Relaxed surfaces of Er2RuIr (Fm-3m)

Miller indices refer to the conventional cell with roughly a = 6.7 Å. A slab's termination, or an adsorbate's site, needn't be the most stable one. Unless it was free, the lattice is the bulk crystal's, which may come from another functional.

A (110) slab (14 Er, 7 Ir and 7 Ru atoms), relaxed in r2SCAN:
28
Lattice="4.7424 0 0 0 6.7068 0 0 0 29.5072" pbc="T T F"
Er 2.371 1.683 7.625
Er 2.371 5.024 7.625
Ru 0 0 7.785
Ir 0 3.353 7.816
Ir 2.371 0 9.986
Er 0 1.673 10.023
Ru 2.371 3.353 9.986
Er 0 5.034 10.023
Ru 0 0 12.396
Er 2.371 1.677 12.38
Ir 0 3.353 12.4
Er 2.371 5.03 12.38
Ir 2.371 0 14.754
Er 0 1.674 14.754
Ru 2.371 3.353 14.754
Er 0 5.033 14.754
Ru 0 0 17.111
Er 2.371 1.677 17.127
Ir 0 3.353 17.107
Er 2.371 5.03 17.127
Ir 2.371 0 19.521
Er 0 1.673 19.484
Ru 2.371 3.353 19.521
Er 0 5.034 19.484
Ru 0 0 21.722
Ir 0 3.353 21.691
Er 2.371 1.683 21.882
Er 2.371 5.024 21.882

A (111) slab (16 Er, 8 Ir and 8 Ru atoms), relaxed in r2SCAN:
32
Lattice="4.7424 0 0 0 8.2141 0 0 0 30.7686" pbc="T T F"
Ru 0 0.103 8.075
Er 0 2.701 8.585
Er 2.371 6.867 8.609
Ir 2.371 1.364 9.59
Ir 0 5.493 9.604
Er 2.371 4.109 10.524
Er 0 0 10.635
Ru 0 2.759 11.449
Ru 2.371 6.826 11.514
Er 2.371 1.383 12.475
Er 0 5.466 12.47
Ir 2.371 4.102 13.424
Ir 0 0.005 13.491
Er 0 2.742 14.418
Er 2.371 6.841 14.411
Ru 2.371 1.371 15.394
Ru 0 5.474 15.374
Er 0 0.004 16.357
Er 2.371 4.103 16.351
Ir 0 2.743 17.344
Ir 2.371 6.84 17.278
Er 2.371 1.379 18.299
Er 0 5.462 18.294
Ru 0 0.019 19.255
Ru 2.371 4.086 19.32
Er 2.371 6.845 20.133
Er 0 2.736 20.244
Ir 2.371 1.352 21.164
Ir 0 5.481 21.178
Er 2.371 4.144 22.184
Er 0 8.192 22.159
Ru 2.371 6.742 22.693

A (331) slab (28 Er, 14 Ir and 14 Ru atoms), relaxed in r2SCAN:
56
Lattice="9.4848 0 0 2.3712 10.3358 0 0 0 26.0505" pbc="T T F"
Ru 2.37 9.728 7.912
Er 4.873 8.88 8.105
Er 9.348 8.878 8.098
Ir 7.112 7.14 8.641
Ir 2.368 7.241 8.614
Er 4.68 5.478 8.74
Er 9.542 5.479 8.737
Ru 2.368 3.837 9.28
Ru 7.079 3.806 9.301
Er 9.481 2.11 9.447
Er 4.738 2.112 9.456
Ir 7.1 0.536 9.99
Ir 2.376 0.553 9.992
Er 7.11 9.267 10.427
Er 2.372 9.262 10.49
Ru 4.75 7.617 10.691
Ru 9.475 7.617 10.687
Er 7.11 5.947 11.085
Er 2.371 5.962 11.094
Ir 4.74 4.321 11.425
Ir 9.485 4.333 11.42
Er 2.364 2.728 11.847
Er 7.118 2.718 11.849
Ru 4.74 1.125 12.223
Ru 9.485 1.144 12.252
Er 4.742 9.821 12.685
Er 9.485 9.819 12.687
Ir 7.114 8.17 12.983
Ir 2.371 8.15 13.067
Er 4.742 6.498 13.366
Er 9.485 6.501 13.364
Ru 7.114 4.84 13.799
Ru 2.373 4.859 13.827
Er 4.749 3.256 14.204
Er 9.481 3.266 14.201
Ir 2.374 1.663 14.625
Ir 7.114 1.651 14.63
Er 4.742 0.022 14.956
Er 9.488 0.037 14.966
Ru 4.735 8.703 15.36
Ru 9.495 8.703 15.364
Er 2.375 7.053 15.623
Er 7.113 7.057 15.56
Ir 4.737 5.431 16.059
Ir 9.498 5.448 16.061
Er 2.375 3.872 16.594
Er 7.118 3.874 16.603
Ru 9.519 2.177 16.749
Ru 4.746 2.147 16.77
Er 2.433 0.506 17.31
Er 7.057 0.505 17.313
Ir 7.117 9.079 17.436
Ir 2.373 9.179 17.409
Er 4.612 7.44 17.946
Er 9.621 7.442 17.952
Ru 7.114 6.591 18.138

A (211) slab (16 Er, 8 Ir and 8 Ru atoms), relaxed in r2SCAN:
32
Lattice="4.7424 0 0 0 11.6164 0 0 0 24.8631" pbc="T T F"
Er 2.371 0.902 7.67
Er 2.371 6.697 7.684
Ru 2.371 3.856 7.951
Ir 2.371 9.641 7.958
Ru 0 0.093 8.974
Er 0 2.997 8.951
Ir 0 5.877 9.012
Er 0 8.792 8.959
Ir 2.371 1.947 10.338
Ru 2.371 7.734 10.328
Er 2.371 4.836 10.434
Er 2.371 10.661 10.439
Er 0 0.999 11.702
Ru 0 3.853 11.748
Er 0 6.797 11.713
Ir 0 9.663 11.728
Ru 2.371 0.019 13.115
Ir 2.371 5.825 13.135
Er 2.371 2.873 13.161
Er 2.371 8.692 13.15
Er 0 4.828 14.424
Er 0 10.653 14.429
Ir 0 1.925 14.525
Ru 0 7.755 14.535
Er 2.371 0.875 15.912
Ru 2.371 3.779 15.889
Er 2.371 6.696 15.904
Ir 2.371 9.611 15.851
Ru 0 0.016 16.912
Ir 0 5.848 16.905
Er 0 2.97 17.193
Er 0 8.792 17.18
